Relaxed structures from a DFT study of interstitial H near the interface of amorphous ZrO2 on amorphous Al2O3

They can include metastable forms and reference structures, such as a clean host or a free molecule. Learned potentials proposed many of the starting structures, and made any amorphous part.

A periodic cell (Al52HO158Zr40, charge -1), relaxed in HSE06:
251
Lattice="11 0 0 0 11 0 0 0 23.5601" pbc="T T T"
Al 3.295 7.145 0.115
O 0.723 4.5 0.18
Zr 0.042 6.547 0.21
Zr 4.646 2.218 0.429
Zr 1.135 9.471 0.402
O 9.621 3.066 0.543
O 7.16 7.255 0.486
O 2.348 0.141 0.619
O 3.76 5.417 0.569
Zr 8.133 1.769 0.832
O 8.839 10.889 0.963
O 10.115 8.26 1.1
Zr 8.053 8.935 1.075
Zr 4.534 9.977 1.097
O 1.71 7.558 1.275
O 4.427 7.784 1.43
O 7.438 4.936 1.568
O 0.893 1.93 1.69
O 6.392 9.896 1.814
Zr 5.362 5.77 1.897
O 4.384 1.062 2.015
O 5.028 3.647 2.001
O 10.197 5.797 2.121
Zr 0.022 3.778 2.172
O 0.801 9.809 2.41
O 7.037 1.508 2.612
O 3.369 9.861 2.738
Zr 2.147 0.597 2.783
O 1.605 4.328 3.113
Zr 10.615 8.117 3.11
O 8.517 9.032 3.118
O 6.771 6.679 3.256
Zr 2.962 7.935 3.288
Zr 8.345 5.33 3.353
O 3.92 6.156 3.371
Zr 5.243 2.416 3.605
O 9.518 3.573 3.575
Zr 7.368 10.709 3.7
O 1.222 7.106 3.913
O 3.362 1.605 4.145
O 9.095 0.74 4.189
O 6.965 3.882 4.235
O 9.382 6.972 4.38
O 1.042 0.716 4.479
O 5.974 9.467 4.53
Zr 2.656 4.99 4.631
O 4.434 3.978 4.661
Zr 7.344 7.816 4.933
Zr 8.38 2.5 5.018
O 10.849 8.975 5.016
O 6.524 1.365 5.138
H 5.604 6.867 5.242
O 3.376 8.385 5.2
Zr 10.415 10.867 5.522
O 8.346 9.757 5.597
O 1.856 3.392 5.661
O 7.666 5.864 5.675
Zr 5.787 4.983 5.923
Zr 2.37 1.391 5.986
Zr 10.879 7.142 6.082
O 1.578 5.937 6.18
Zr 4.762 9.354 6.234
O 4.145 0.347 6.326
O 10.105 1.915 6.269
O 10.24 5.145 6.296
O 4.024 5.778 6.676
O 7.941 3.338 6.795
O 6.57 8.317 6.795
O 1.298 10.871 6.798
O 4.921 3.237 7.111
Zr 0.78 4.124 7.221
Zr 5.729 1.407 7.431
Zr 8.548 5.175 7.519
O 1.071 8.112 7.467
O 9.419 7.282 7.648
Zr 7.813 9.732 7.578
O 9.903 10.471 7.557
O 7.751 0.815 7.674
Zr 2.792 6.912 7.77
O 1.639 2.322 7.914
O 6.467 5.274 7.886
O 3.767 8.712 8.037
O 5.811 10.352 7.968
Zr 9.499 1.671 8.219
O 10.09 3.741 8.452
Zr 0.709 9.905 8.452
O 1.522 5.436 8.587
O 4.009 1.017 8.938
Zr 5.093 4.23 8.922
O 6.148 2.445 9.188
O 10.975 0.768 9.497
O 8.608 5.567 9.548
O 4.123 6.04 9.491
O 8.385 9.265 9.487
Zr 4.32 10.06 9.57
Zr 2.25 1.775 9.788
O 3.253 3.627 9.751
O 2.179 10.444 9.808
Zr 9.46 7.434 9.902
O 0.056 8.709 10.044
O 8.935 2.214 10.112
O 5.775 8.53 10.209
O 2.293 7.377 10.265
Zr 2.2 5.3 10.499
Zr 9.623 4.072 10.622
O 0.868 3.731 10.672
O 5.833 10.983 10.726
O 5.622 4.076 11.012
Zr 5.567 1.938 11.065
O 10.612 6.076 11.106
Zr 4.487 7.281 11.098
Zr 7.296 9.631 11.185
Zr 10.196 0.865 11.444
O 3.637 9.114 11.447
O 3.672 1.625 11.476
O 8.443 7.852 11.583
Zr 1.541 8.937 11.554
O 1.272 1.441 11.762
O 8.249 0.339 11.916
O 8.258 4.486 12.137
O 10.173 2.741 12.246
Al 6.535 4.841 12.246
O 3.25 5.932 12.221
O 6.171 6.575 12.204
O 10.953 10.116 12.29
Al 0.875 3.181 12.384
Al 2.713 1.222 12.932
O 6.45 2.108 12.889
Al 10.773 6.285 12.87
O 1.133 7.463 13.012
Al 7.558 7.359 13.113
O 0.669 4.789 13.234
O 6.988 9.112 13.159
O 2.097 10.477 13.419
Al 8.106 1.352 13.484
O 2.195 2.897 13.564
O 9.109 6.335 13.693
O 4.218 0.66 13.848
O 9.818 0.761 13.843
Al 2.75 6.599 13.825
O 6.616 4.644 14.017
Al 8.402 4.572 14.118
Al 0.304 10.678 14.068
O 3.543 8.2 14.152
Al 5.615 1.547 14.378
O 8.638 2.837 14.428
Al 3.565 10.024 14.444
O 7.019 0.479 14.681
O 4.383 5.891 14.671
Al 6.855 9.709 14.827
Al 1.506 4.075 14.862
O 6.777 7.337 14.901
O 0.833 1.193 15.098
Al 10.2 2.121 15.088
Al 4.91 7.56 15.191
Al 5.411 4.641 15.29
O 1.943 5.822 15.264
O 5.183 9.507 15.42
O 10.799 9.652 15.429
O 5.225 2.847 15.528
O 10.81 3.827 15.502
O 8.214 9.194 15.835
O 8.414 5.213 15.962
O 3.027 10.766 15.972
Al 8.19 7.324 16.085
Al 2.163 1.316 16.244
O 2.367 3.172 16.186
O 9.959 7.093 16.406
O 9.59 1.221 16.485
Al 10.213 5.183 16.62
Al 9.311 10.423 16.567
Al 0.03 8.472 16.73
O 4.33 7.392 16.853
Al 2.211 6.238 17.009
O 5.834 4.887 17.052
Al 4.327 10.309 17.186
Al 5.476 2.433 17.302
O 5.244 0.765 17.379
O 1.601 7.913 17.369
O 7.223 2.85 17.527
Al 7.619 4.655 17.497
O 0.675 5.5 17.559
Al 8.48 1.656 17.747
O 7.345 7.164 17.67
O 7.997 10.978 17.815
O 10.33 9.72 17.863
O 2.435 1.526 17.951
Al 2.508 3.367 17.98
Al 5.61 7.639 18.006
O 9.546 4.351 18.101
O 3.16 5.173 18.066
O 5.542 9.368 18.2
O 2.965 10.059 18.418
O 4.375 3.165 18.569
Al 4.869 4.982 18.627
Al 2.104 8.655 18.91
Al 6.904 10.212 18.917
O 1.134 3.543 19.152
Al 0.111 5.048 19.247
O 7.589 5.116 19.23
O 9.127 2.03 19.308
O 5.282 6.585 19.35
Al 8.008 6.935 19.447
Al 2.646 0.494 19.466
Al 10.639 10.373 19.519
O 9.742 6.796 19.674
O 7.688 8.824 19.688
O 0.829 0.621 19.78
Al 8.777 3.816 19.756
O 0.641 8.963 19.869
O 1.114 6.214 20.204
O 3.014 7.917 20.198
O 6.671 0.404 20.268
Al 0.964 2.304 20.409
O 5.295 4.434 20.442
O 2.723 2.001 20.467
Al 3.946 3.213 20.603
Al 10.992 7.523 20.642
Al 8.248 1.257 20.7
O 10.212 4.193 20.748
O 9.431 10.794 20.703
O 3.717 10.63 20.781
O 7.739 3.023 20.955
Al 2.681 6.303 21.044
O 7.246 6.944 21.146
Al 5.7 6.071 21.167
Al 5.258 0.26 21.448
O 2.96 4.517 21.378
Al 7.248 8.679 21.397
Al 3.946 8.87 21.404
O 5.029 2.217 21.622
O 5.652 9.349 21.661
Al 6.358 3.442 21.852
O 4.312 6.944 21.944
O 0.458 2.425 22.127
O 0.06 8.01 22.346
O 8.401 1.141 22.456
Al 10.338 3.841 22.578
O 6.387 5.061 22.573
O 8.364 9.268 22.591
Al 9.418 10.713 22.569
O 1.952 6.335 22.699
O 9.425 5.48 22.96
O 0.121 10.955 23.049
Al 2.49 4.543 23.148
O 3.121 8.93 23.069
O 5.098 0.318 23.236
Al 1.27 1.508 23.509
O 6.571 2.692 23.518
O 2.775 2.771 23.469
Al 7.748 5.692 23.52

A periodic cell (Al52HO158Zr40, charge -1), relaxed in HSE06:
251
Lattice="11 0 0 0 11 0 0 0 23.5601" pbc="T T T"
Al 7.688 5.688 0.036
O 0.654 4.494 0.112
Al 3.239 7.13 0.085
Zr 10.99 6.545 0.161
Zr 1.091 9.454 0.434
Zr 4.601 2.299 0.48
O 9.56 3.064 0.517
O 2.266 0.151 0.583
O 3.701 5.41 0.551
O 7.079 7.25 0.575
Zr 8.071 1.757 0.835
Zr 4.492 9.978 1.004
O 10.082 8.278 1.081
Zr 8.023 8.925 1.103
O 1.649 7.513 1.234
O 4.364 7.791 1.38
O 8.568 10.931 1.422
O 0.807 1.915 1.681
O 7.379 4.997 1.675
O 6.295 9.829 1.789
Zr 5.277 5.859 1.941
O 4.292 1.138 2.01
O 4.982 3.721 2.06
Zr 10.887 3.778 2.116
O 10.23 5.848 2.1
O 0.854 9.659 2.457
O 6.899 1.617 2.574
O 3.354 9.919 2.613
Zr 2.162 0.645 2.765
O 1.564 4.248 2.921
Zr 10.579 7.956 3.088
O 8.475 8.916 3.135
Zr 2.848 8.039 3.234
O 3.793 6.247 3.331
Zr 8.185 5.286 3.507
O 6.545 6.639 3.501
Zr 7.364 10.797 3.519
O 9.432 3.582 3.587
Zr 5.214 2.506 3.676
O 1.203 6.955 3.945
O 9.085 0.707 4.162
O 3.357 1.677 4.151
O 1.066 0.668 4.443
O 6.905 3.863 4.376
Zr 2.496 4.993 4.435
O 9.346 6.887 4.378
O 6.079 9.483 4.523
O 4.338 4.148 4.693
Zr 7.514 7.954 4.912
O 3.276 8.734 5
O 10.893 8.881 4.983
O 6.553 1.334 5.073
Zr 8.389 2.435 5.069
Zr 10.44 10.805 5.51
O 1.785 3.389 5.58
O 8.502 9.698 5.629
O 7.571 5.902 5.714
Zr 2.367 1.374 5.971
Zr 5.636 5.102 6.018
Zr 0.057 7.151 6.125
O 10.152 1.818 6.213
O 1.822 5.913 6.196
Zr 4.771 9.236 6.207
O 4.15 0.329 6.313
O 10.371 5.194 6.317
O 4.53 6.793 6.279
O 6.673 8.284 6.717
O 1.298 10.841 6.768
O 8.178 3.304 6.87
O 5.128 3.21 6.982
Zr 0.914 4.146 7.253
Zr 5.704 1.34 7.414
H 3.85 4.981 7.494
Zr 8.598 5.213 7.487
O 1.213 8.076 7.491
O 7.76 0.811 7.598
Zr 7.857 9.729 7.576
O 9.941 10.463 7.584
Zr 3.044 6.833 7.74
O 9.504 7.292 7.652
O 1.757 2.324 7.866
O 6.481 5.25 7.917
O 5.842 10.283 7.936
O 3.773 8.742 8.049
Zr 9.505 1.72 8.159
Zr 0.762 9.879 8.443
O 10.225 3.736 8.455
O 1.581 5.508 8.612
O 4.02 0.985 8.911
Zr 5.092 4.199 8.931
O 6.125 2.405 9.176
O 0.047 0.828 9.466
O 8.661 5.558 9.511
O 4.175 6.082 9.543
O 8.405 9.251 9.482
Zr 4.347 10.045 9.571
Zr 2.27 1.75 9.781
O 3.263 3.616 9.773
O 2.199 10.435 9.822
Zr 9.507 7.432 9.896
O 0.089 8.714 10.041
O 8.942 2.224 10.07
O 5.788 8.517 10.234
O 2.334 7.395 10.41
Zr 2.217 5.314 10.512
Zr 9.66 4.063 10.599
O 0.884 3.748 10.687
O 5.886 10.982 10.688
O 5.646 4.056 11.016
Zr 5.596 1.924 11.062
O 10.638 6.081 11.113
Zr 4.488 7.306 11.175
Zr 7.322 9.618 11.178
Zr 10.226 0.858 11.395
O 3.695 1.588 11.456
O 3.68 9.17 11.485
O 8.469 7.842 11.578
Zr 1.58 8.956 11.575
O 1.294 1.439 11.758
O 8.285 0.335 11.9
O 8.283 4.488 12.131
O 10.183 2.716 12.221
Al 6.557 4.834 12.241
O 6.193 6.567 12.226
O 3.277 5.888 12.26
O 10.966 10.13 12.284
Al 0.884 3.172 12.385
Al 2.736 1.219 12.921
O 6.484 2.098 12.887
Al 10.789 6.284 12.877
O 1.147 7.46 13.049
Al 7.585 7.353 13.11
O 7.012 9.105 13.159
O 0.657 4.771 13.251
O 2.111 10.482 13.426
Al 8.137 1.345 13.47
O 2.206 2.886 13.566
O 9.121 6.332 13.701
O 4.246 0.66 13.836
Al 2.753 6.593 13.832
O 9.824 0.755 13.867
O 6.629 4.628 14.016
Al 8.416 4.567 14.106
O 3.573 8.194 14.139
Al 0.31 10.687 14.057
Al 5.644 1.545 14.369
O 8.658 2.837 14.424
Al 3.59 10.027 14.435
O 7.043 0.473 14.682
O 4.396 5.884 14.697
Al 6.867 9.702 14.822
Al 1.508 4.07 14.859
O 6.786 7.336 14.91
O 0.839 1.192 15.111
Al 10.206 2.116 15.1
Al 4.924 7.551 15.196
Al 5.428 4.63 15.291
O 1.951 5.813 15.266
O 5.196 9.511 15.425
O 10.802 9.646 15.402
O 5.242 2.831 15.536
O 10.819 3.818 15.521
O 8.218 9.19 15.842
O 8.415 5.208 15.972
O 3.058 10.787 15.963
Al 8.191 7.319 16.093
Al 2.18 1.326 16.235
O 2.383 3.179 16.185
O 9.962 7.085 16.399
O 9.6 1.227 16.51
Al 9.312 10.428 16.547
Al 10.212 5.179 16.617
Al 0.036 8.463 16.689
O 4.33 7.397 16.859
Al 2.216 6.232 17.003
O 5.837 4.881 17.061
Al 4.339 10.316 17.182
Al 5.481 2.435 17.313
O 1.603 7.91 17.344
O 5.262 0.764 17.44
O 7.226 2.852 17.54
Al 7.624 4.658 17.509
O 0.68 5.49 17.55
O 7.344 7.166 17.684
Al 8.478 1.655 17.763
O 10.34 9.71 17.822
O 8.006 10.975 17.83
O 2.448 1.533 17.946
Al 2.509 3.374 17.978
Al 5.607 7.645 18.01
O 9.546 4.364 18.119
O 3.161 5.179 18.079
O 5.534 9.371 18.206
O 2.96 10.063 18.399
O 4.377 3.174 18.584
Al 4.875 4.991 18.632
Al 2.109 8.651 18.88
Al 6.883 10.236 18.921
O 1.129 3.532 19.15
Al 0.11 5.034 19.228
O 9.082 2.053 19.339
O 7.576 5.11 19.252
O 5.289 6.592 19.359
Al 10.664 10.371 19.44
Al 2.656 0.497 19.451
Al 7.972 6.949 19.471
O 9.701 6.837 19.67
O 7.628 8.84 19.724
O 0.831 0.621 19.759
Al 8.768 3.833 19.784
O 0.648 8.971 19.842
O 1.097 6.229 20.16
O 3.014 7.918 20.172
O 6.661 0.414 20.296
Al 0.968 2.295 20.406
O 2.721 1.996 20.471
O 5.302 4.445 20.457
Al 3.943 3.219 20.587
Al 10.976 7.534 20.605
O 9.421 10.784 20.594
Al 8.22 1.273 20.735
O 10.21 4.233 20.746
O 3.721 10.631 20.763
Al 2.66 6.303 21.011
O 7.797 3.039 21.072
Al 5.677 6.08 21.192
O 7.217 6.96 21.181
O 2.941 4.519 21.351
Al 7.197 8.691 21.431
Al 3.917 8.877 21.398
Al 5.228 0.305 21.466
O 5.034 2.235 21.594
O 5.613 9.368 21.752
Al 6.341 3.467 21.866
O 4.277 6.95 21.937
O 0.392 2.384 22.105
O 10.992 8.028 22.306
Al 9.471 10.613 22.349
O 8.401 0.996 22.503
Al 10.28 3.841 22.55
O 6.348 5.077 22.611
O 8.345 9.283 22.625
O 1.902 6.335 22.651
O 9.341 5.475 22.981
O 3.051 8.927 23.039
Al 2.438 4.545 23.123
O 0.003 10.916 23.113
O 5.061 0.4 23.242
Al 1.216 1.524 23.515
O 6.54 2.714 23.525
O 2.72 2.778 23.458

A periodic cell (Al52O158Zr40), relaxed in r2SCAN:
250
Lattice="11 0 0 0 11 0 0 0 23.5601" pbc="T T T"
O 0.722 4.515 0.113
Zr 0.028 6.547 0.19
Zr 1.122 9.479 0.328
Zr 4.625 2.243 0.439
O 2.323 0.149 0.504
O 9.612 3.089 0.515
O 3.846 5.366 0.5
O 6.986 7.191 0.521
Zr 8.111 1.79 0.802
O 9.912 8.188 1.01
Zr 7.945 8.876 1.043
Zr 4.431 9.998 1.038
O 4.333 7.737 1.435
O 8.533 10.917 1.377
O 1.396 7.629 1.451
O 0.854 1.933 1.633
O 7.453 4.942 1.592
O 6.239 9.786 1.779
Zr 5.403 5.743 1.916
O 4.307 1.031 1.993
O 5.001 3.634 2.037
O 10.206 5.771 2.094
Zr 10.997 3.789 2.164
O 0.597 9.949 2.267
O 6.929 1.605 2.551
O 3.192 9.814 2.653
Zr 2.03 0.597 2.756
Zr 10.643 8.15 2.947
O 1.653 4.305 3.022
O 8.48 8.964 3.098
Zr 2.973 7.865 3.243
Zr 8.336 5.339 3.398
O 3.953 6.09 3.382
O 6.685 6.69 3.363
Zr 7.411 10.784 3.415
Zr 5.183 2.332 3.615
O 9.532 3.587 3.623
O 1.212 7.04 3.962
O 3.282 1.58 4.114
O 9.041 0.702 4.235
O 6.977 3.927 4.221
O 9.444 6.976 4.337
O 0.971 0.741 4.471
O 6.088 9.595 4.475
Zr 2.709 4.88 4.59
O 4.442 3.856 4.745
O 10.978 9.038 4.838
Zr 7.498 7.95 4.878
O 6.488 1.455 5.139
Zr 8.359 2.5 5.062
O 3.45 8.382 5.11
Zr 10.398 10.824 5.55
O 1.746 3.358 5.62
O 7.57 5.993 5.706
O 8.548 9.562 5.716
Zr 0.136 7.152 5.808
Zr 2.346 1.39 5.989
Zr 5.882 4.746 6.008
O 1.72 5.862 6.134
Zr 4.794 9.431 6.152
O 4.185 0.404 6.286
O 10.062 1.963 6.296
O 10.245 5.398 6.446
O 4.237 5.913 6.485
O 6.473 8.279 6.634
O 7.774 3.511 6.725
O 1.329 10.836 6.78
O 4.925 3.235 7.203
Zr 0.737 4.129 7.232
O 1.057 8.037 7.401
Zr 5.788 1.367 7.459
O 7.809 0.768 7.608
Zr 8.493 5.342 7.603
O 9.963 10.438 7.602
Zr 2.921 6.87 7.696
Zr 7.871 9.535 7.655
O 1.623 2.342 7.913
O 8.965 7.528 7.897
O 6.442 5.301 8.002
O 3.729 8.741 7.954
O 5.85 10.306 7.956
Zr 9.542 1.599 8.265
O 10.025 3.742 8.433
O 1.579 5.436 8.543
Zr 0.769 9.836 8.455
O 3.993 0.984 8.877
Zr 5.115 4.195 9.038
O 6.193 2.387 9.249
O 4.121 6.053 9.43
O 0.04 0.753 9.522
Zr 4.327 10.039 9.54
O 8.616 5.582 9.633
O 8.474 9.503 9.642
Zr 2.263 1.765 9.789
O 3.234 3.644 9.789
O 2.208 10.413 9.84
Zr 9.437 7.505 9.97
O 8.947 2.175 10.134
O 0.087 8.705 10.055
O 5.828 8.499 10.153
O 2.316 7.413 10.279
Zr 2.142 5.341 10.505
Zr 9.628 4.064 10.636
O 0.836 3.722 10.657
O 5.798 10.962 10.727
O 5.628 4.06 11.081
O 10.667 6.086 11.111
Zr 4.521 7.271 11.083
Zr 5.648 1.905 11.154
Zr 7.278 9.674 11.246
Zr 10.187 0.843 11.462
O 3.719 1.621 11.462
O 3.708 9.108 11.471
O 8.422 7.882 11.642
Zr 1.586 8.953 11.577
O 1.299 1.435 11.77
O 8.198 0.403 11.981
O 8.273 4.469 12.18
O 3.269 5.924 12.209
O 6.183 6.571 12.237
O 10.19 2.719 12.285
Al 6.549 4.839 12.304
O 10.953 10.104 12.306
Al 0.896 3.171 12.379
Al 2.752 1.227 12.92
Al 10.793 6.292 12.883
O 6.476 2.151 12.986
O 1.162 7.464 13.035
O 0.694 4.787 13.223
Al 7.549 7.373 13.159
O 6.959 9.125 13.221
O 2.127 10.471 13.408
Al 8.125 1.371 13.555
O 2.241 2.909 13.55
O 9.124 6.345 13.712
O 4.263 0.647 13.832
Al 2.768 6.6 13.813
O 9.82 0.743 13.887
O 6.637 4.638 14.07
Al 0.328 10.681 14.063
Al 8.427 4.575 14.154
O 3.574 8.197 14.156
Al 5.625 1.547 14.433
Al 3.592 10.021 14.438
O 8.669 2.845 14.488
O 4.392 5.87 14.672
O 7.036 0.496 14.762
Al 1.54 4.091 14.844
O 6.78 7.314 14.932
Al 6.861 9.727 14.879
O 0.873 1.206 15.072
Al 10.243 2.131 15.102
Al 4.922 7.538 15.195
Al 5.412 4.624 15.32
O 1.959 5.836 15.259
O 10.83 9.648 15.408
O 10.85 3.84 15.509
O 5.191 9.507 15.472
O 5.22 2.826 15.592
O 8.238 9.183 15.844
O 8.44 5.22 15.98
O 3.068 10.8 15.962
Al 8.218 7.308 16.085
Al 2.192 1.339 16.228
O 2.397 3.195 16.175
O 9.991 7.086 16.395
O 9.669 1.231 16.518
Al 9.339 10.43 16.543
Al 10.252 5.193 16.621
Al 0.063 8.46 16.693
O 4.316 7.358 16.857
Al 2.266 6.257 16.997
O 5.853 4.899 17.072
Al 4.347 10.301 17.181
O 1.634 7.927 17.346
Al 5.503 2.408 17.355
O 5.296 0.732 17.483
Al 7.641 4.674 17.515
O 7.248 2.858 17.558
O 0.715 5.523 17.565
Al 8.525 1.672 17.749
O 7.366 7.152 17.671
O 10.348 9.696 17.825
O 8.023 10.996 17.794
O 2.452 1.544 17.94
Al 2.512 3.388 17.968
Al 5.621 7.618 17.992
O 9.57 4.375 18.115
O 3.176 5.179 18.087
O 5.536 9.339 18.204
O 2.976 10.074 18.404
O 4.379 3.158 18.585
Al 4.883 4.976 18.63
Al 2.13 8.662 18.882
Al 6.883 10.253 18.869
O 1.137 3.554 19.14
Al 0.126 5.066 19.238
O 9.149 2.048 19.327
O 7.608 5.127 19.264
O 5.308 6.58 19.349
Al 2.655 0.513 19.447
Al 8.03 6.969 19.438
Al 10.672 10.372 19.432
O 0.83 0.63 19.745
O 9.759 6.846 19.653
O 7.68 8.861 19.659
Al 8.795 3.83 19.773
O 0.677 8.985 19.853
O 1.108 6.224 20.238
O 3.036 7.915 20.176
O 6.68 0.425 20.261
Al 0.95 2.309 20.381
O 5.313 4.423 20.434
O 2.707 2.007 20.476
Al 3.939 3.216 20.583
Al 0.006 7.558 20.626
O 9.426 10.77 20.586
Al 8.248 1.267 20.701
O 10.227 4.236 20.744
O 3.717 10.65 20.766
O 7.795 3.018 21.019
Al 2.687 6.311 21.027
Al 5.763 6.063 21.124
O 7.281 6.981 21.148
Al 5.257 0.299 21.439
O 2.959 4.537 21.362
Al 7.233 8.715 21.357
Al 3.955 8.908 21.353
O 5.031 2.218 21.59
O 5.648 9.376 21.66
Al 6.352 3.447 21.826
O 4.379 6.943 21.895
O 0.415 2.407 22.092
O 0.086 8.077 22.329
Al 9.474 10.619 22.343
O 8.425 1.016 22.479
O 6.417 5.06 22.535
Al 10.327 3.857 22.551
O 8.341 9.287 22.593
O 2.021 6.402 22.747
O 9.396 5.505 22.944
O 3.146 8.89 23.042
Al 2.497 4.55 23.135
O 0.026 10.95 23.056
O 5.104 0.348 23.226
O 2.751 2.778 23.441
Al 1.26 1.535 23.463
O 6.555 2.713 23.495
Al 7.731 5.685 23.524
Al 3.522 7.089 23.521
